Relaxed structures from a DFT study of SiClF adsorbed on Ni-terminated δ-Ni2Si(100) (axes b < a < c)

They can include metastable forms and reference structures, such as a clean host or a free molecule. Learned potentials proposed many of the starting structures, and made any amorphous part.

A slab (ClFNi48Si25), relaxed in rev-vdW-DF2 with the first 32 atoms held:
75
Lattice="10.2355 0 0 -0.551 10.2207 0 0 0 22.5" pbc="T T F"
Ni 0.311 1.679 6
Ni 7.85 4.234 6
Ni 5.154 6.789 6
Ni 2.457 9.344 6
Ni 4.737 0.949 6.646
Ni 2.041 3.504 6.646
Ni 9.58 6.059 6.646
Ni 6.883 8.614 6.646
Si 9.008 0.055 6.872
Si 6.311 2.61 6.872
Si 3.615 5.165 6.872
Si 0.918 7.72 6.872
Si 2.542 1.332 7.232
Si -0.155 3.887 7.232
Si 7.384 6.443 7.232
Si 4.687 8.998 7.232
Ni 8.507 2.226 7.459
Ni 5.81 4.782 7.459
Ni 3.114 7.337 7.459
Ni 0.417 9.892 7.459
Ni 6.777 0.401 8.104
Ni 4.081 2.956 8.104
Ni 1.384 5.511 8.104
Ni 8.923 8.067 8.104
Ni 0.762 2.154 8.508
Ni 8.3 4.709 8.508
Ni 5.604 7.264 8.508
Ni 2.907 9.819 8.508
Ni 9.268 0.329 9.154
Ni 6.571 2.884 9.154
Ni 3.874 5.439 9.154
Ni 1.178 7.994 9.154
Si 4.996 1.219 9.323
Si 2.293 3.78 9.337
Si 9.841 6.332 9.343
Si 7.146 8.884 9.337
Si 8.733 2.465 9.778
Si 6.036 5.026 9.787
Si 3.337 7.575 9.79
Si 0.645 10.13 9.784
Ni 2.784 1.578 9.928
Ni 0.078 4.134 9.93
Ni 7.622 6.69 9.926
Ni 4.922 9.243 9.915
Ni 4.481 3.406 10.533
Ni 1.801 5.957 10.541
Ni 9.35 8.508 10.541
Ni 7.199 0.821 10.577
Ni 0.346 1.721 11.037
Ni 7.883 4.281 11.044
Ni 5.195 6.829 11.038
Ni 2.486 9.375 11.055
Ni 4.713 0.902 11.566
Ni 2.035 3.499 11.572
Ni 9.562 6.039 11.572
Ni 6.863 8.595 11.572
Si 6.281 2.604 12.004
Si 2.469 1.339 12.225
Ni 8.497 2.199 12.213
Ni 5.767 4.774 12.245
Ni 3.09 7.302 12.229
Si 4.689 8.946 12.23
Ni 0.389 9.863 12.232
Si 8.396 10.192 12.22
Si -0.166 3.876 12.256
Si 3.537 5.089 12.312
Si 7.369 6.426 12.258
Si 0.854 7.651 12.278
Ni 4.07 2.872 12.921
Ni 1.34 5.479 12.911
Ni 8.888 8.022 12.899
Ni 6.705 0.385 12.982
Si 4.812 1.194 14.104
F 3.921 0.177 14.988
Cl 6.689 1.027 15.219

A slab (ClFNi48Si25), relaxed in rev-vdW-DF2 with the first 32 atoms held:
75
Lattice="10.2355 0 0 -0.551 10.2207 0 0 0 22.5" pbc="T T F"
Ni 0.311 1.679 6
Ni 7.85 4.234 6
Ni 5.154 6.789 6
Ni 2.457 9.344 6
Ni 4.737 0.949 6.646
Ni 2.041 3.504 6.646
Ni 9.58 6.059 6.646
Ni 6.883 8.614 6.646
Si 9.008 0.055 6.872
Si 6.311 2.61 6.872
Si 3.615 5.165 6.872
Si 0.918 7.72 6.872
Si 2.542 1.332 7.232
Si -0.155 3.887 7.232
Si 7.384 6.443 7.232
Si 4.687 8.998 7.232
Ni 8.507 2.226 7.459
Ni 5.81 4.782 7.459
Ni 3.114 7.337 7.459
Ni 0.417 9.892 7.459
Ni 6.777 0.401 8.104
Ni 4.081 2.956 8.104
Ni 1.384 5.511 8.104
Ni 8.923 8.067 8.104
Ni 0.762 2.154 8.508
Ni 8.3 4.709 8.508
Ni 5.604 7.264 8.508
Ni 2.907 9.819 8.508
Ni 9.268 0.329 9.154
Ni 6.571 2.884 9.154
Ni 3.874 5.439 9.154
Ni 1.178 7.994 9.154
Si 9.818 6.311 9.23
Si 4.998 1.224 9.383
Si 2.314 3.76 9.374
Si 7.125 8.901 9.374
Si 3.37 7.587 9.75
Si 0.654 10.161 9.75
Si 8.742 2.457 9.806
Si 6.028 5.029 9.806
Ni 0.092 4.121 9.906
Ni 7.604 6.702 9.906
Ni 2.781 1.586 9.976
Ni 4.928 9.25 9.976
Ni 7.189 0.849 10.548
Ni 4.505 3.391 10.548
Ni 1.931 5.889 10.575
Ni 9.271 8.633 10.575
Ni 2.509 9.399 10.955
Ni 0.364 1.64 11.089
Ni 7.847 4.231 11.078
Ni 5.112 6.84 11.089
Ni 9.507 5.982 11.42
Ni 4.715 0.925 11.621
Ni 1.99 3.518 11.638
Si 0.85 7.649 11.579
Ni 6.9 8.565 11.638
Ni 8.493 2.163 12.241
Si -0.187 3.861 12.236
Ni 5.748 4.764 12.241
Si 7.36 6.409 12.236
Si 2.519 1.334 12.327
Si 6.25 2.545 12.311
Si 3.495 5.141 12.348
Si 4.691 8.975 12.327
Si 8.44 10.154 12.348
Ni 3.013 7.401 12.395
Ni 0.487 9.794 12.396
Ni 6.77 0.363 12.912
Ni 4.043 2.947 12.912
Ni 1.199 5.644 12.943
Ni 9.065 7.889 12.943
Si 1.651 8.493 13.834
Cl 0.142 6.901 14.721
F 2.179 9.048 15.252

A slab (ClFNi48Si25), relaxed in rev-vdW-DF2 with the first 32 atoms held:
75
Lattice="10.2355 0 0 -0.551 10.2207 0 0 0 22.5" pbc="T T F"
Ni 0.311 1.679 6
Ni 7.85 4.234 6
Ni 5.154 6.789 6
Ni 2.457 9.344 6
Ni 4.737 0.949 6.646
Ni 2.041 3.504 6.646
Ni 9.58 6.059 6.646
Ni 6.883 8.614 6.646
Si 9.008 0.055 6.872
Si 6.311 2.61 6.872
Si 3.615 5.165 6.872
Si 0.918 7.72 6.872
Si 2.542 1.332 7.232
Si -0.155 3.887 7.232
Si 7.384 6.443 7.232
Si 4.687 8.998 7.232
Ni 8.507 2.226 7.459
Ni 5.81 4.782 7.459
Ni 3.114 7.337 7.459
Ni 0.417 9.892 7.459
Ni 6.777 0.401 8.104
Ni 4.081 2.956 8.104
Ni 1.384 5.511 8.104
Ni 8.923 8.067 8.104
Ni 0.762 2.154 8.508
Ni 8.3 4.709 8.508
Ni 5.604 7.264 8.508
Ni 2.907 9.819 8.508
Ni 9.268 0.329 9.154
Ni 6.571 2.884 9.154
Ni 3.874 5.439 9.154
Ni 1.178 7.994 9.154
Si 4.998 1.223 9.346
Si 2.311 3.771 9.345
Si 9.827 6.329 9.276
Si 7.137 8.892 9.355
Si 8.731 2.463 9.791
Si 6.03 5.021 9.792
Si 3.346 7.57 9.786
Si 0.643 10.141 9.784
Ni 2.78 1.581 9.933
Ni 0.086 4.132 9.882
Ni 7.607 6.688 9.927
Ni 4.924 9.246 9.934
Ni 7.194 0.848 10.544
Ni 4.501 3.397 10.546
Ni 9.321 8.523 10.535
Ni 1.829 5.909 10.587
Ni 0.356 1.72 11.046
Ni 5.189 6.838 11.047
Ni 2.497 9.386 11.037
Ni 7.867 4.261 11.062
Ni 9.547 6.026 11.479
Ni 4.72 0.931 11.577
Ni 2.013 3.497 11.588
Ni 6.883 8.579 11.594
Si 0.894 7.691 11.922
Ni 8.487 2.182 12.229
Si -0.184 3.869 12.169
Ni 5.766 4.766 12.23
Ni 0.392 9.88 12.245
Si 2.53 1.319 12.262
Si 6.25 2.549 12.277
Si 3.52 5.093 12.31
Si 7.378 6.418 12.27
Ni 3.104 7.315 12.252
Si 4.681 8.986 12.259
Si 8.386 10.183 12.298
Ni 6.738 0.367 12.907
Ni 4.048 2.917 12.905
Ni 8.944 7.984 12.936
Ni 1.277 5.554 12.987
Si 0.232 7.337 14.358
Cl 0.612 5.364 15.207
F 1.129 8.207 15.378

A slab (ClFNi48Si25), relaxed in rev-vdW-DF2 with the first 32 atoms held:
75
Lattice="10.2355 0 0 -0.551 10.2207 0 0 0 22.5" pbc="T T F"
Ni 0.311 1.679 6
Ni 7.85 4.234 6
Ni 5.154 6.789 6
Ni 2.457 9.344 6
Ni 4.737 0.949 6.646
Ni 2.041 3.504 6.646
Ni 9.58 6.059 6.646
Ni 6.883 8.614 6.646
Si 9.008 0.055 6.872
Si 6.311 2.61 6.872
Si 3.615 5.165 6.872
Si 0.918 7.72 6.872
Si 2.542 1.332 7.232
Si -0.155 3.887 7.232
Si 7.384 6.443 7.232
Si 4.687 8.998 7.232
Ni 8.507 2.226 7.459
Ni 5.81 4.782 7.459
Ni 3.114 7.337 7.459
Ni 0.417 9.892 7.459
Ni 6.777 0.401 8.104
Ni 4.081 2.956 8.104
Ni 1.384 5.511 8.104
Ni 8.923 8.067 8.104
Ni 0.762 2.154 8.508
Ni 8.3 4.709 8.508
Ni 5.604 7.264 8.508
Ni 2.907 9.819 8.508
Ni 9.268 0.329 9.154
Ni 6.571 2.884 9.154
Ni 3.874 5.439 9.154
Ni 1.178 7.994 9.154
Si 4.986 1.209 9.309
Si 2.29 3.78 9.335
Si 9.833 6.339 9.362
Si 7.148 8.873 9.367
Si 6.061 5.046 9.722
Si 8.748 2.469 9.777
Si 3.354 7.571 9.802
Si 0.649 10.135 9.786
Ni 2.78 1.592 9.928
Ni 0.076 4.143 9.937
Ni 4.92 9.23 9.944
Ni 7.618 6.693 9.977
Ni 7.234 0.777 10.549
Ni 4.513 3.479 10.529
Ni 1.787 5.974 10.533
Ni 9.344 8.51 10.543
Ni 0.381 1.735 11.034
Ni 7.839 4.291 11.046
Ni 2.491 9.391 11.045
Ni 5.206 6.678 11.125
Ni 4.693 0.931 11.535
Ni 2.05 3.495 11.564
Ni 9.561 6.031 11.598
Ni 6.817 8.577 11.618
Si 6.287 2.556 11.819
Ni 8.522 2.215 12.181
Si 3.595 5.114 12.197
Ni 3.092 7.329 12.211
Ni 0.377 9.873 12.213
Si 8.366 10.186 12.246
Si 2.519 1.32 12.291
Si -0.139 3.882 12.272
Si 7.356 6.392 12.329
Si 0.85 7.655 12.287
Si 4.67 9.012 12.288
Ni 5.848 4.645 12.574
Ni 4.067 2.91 12.896
Ni 1.388 5.478 12.891
Ni 8.88 8.023 12.897
Ni 6.736 0.479 12.951
Si 5.531 3.347 14.448
Cl 6.708 1.566 15.029
F 5.446 4.037 15.898
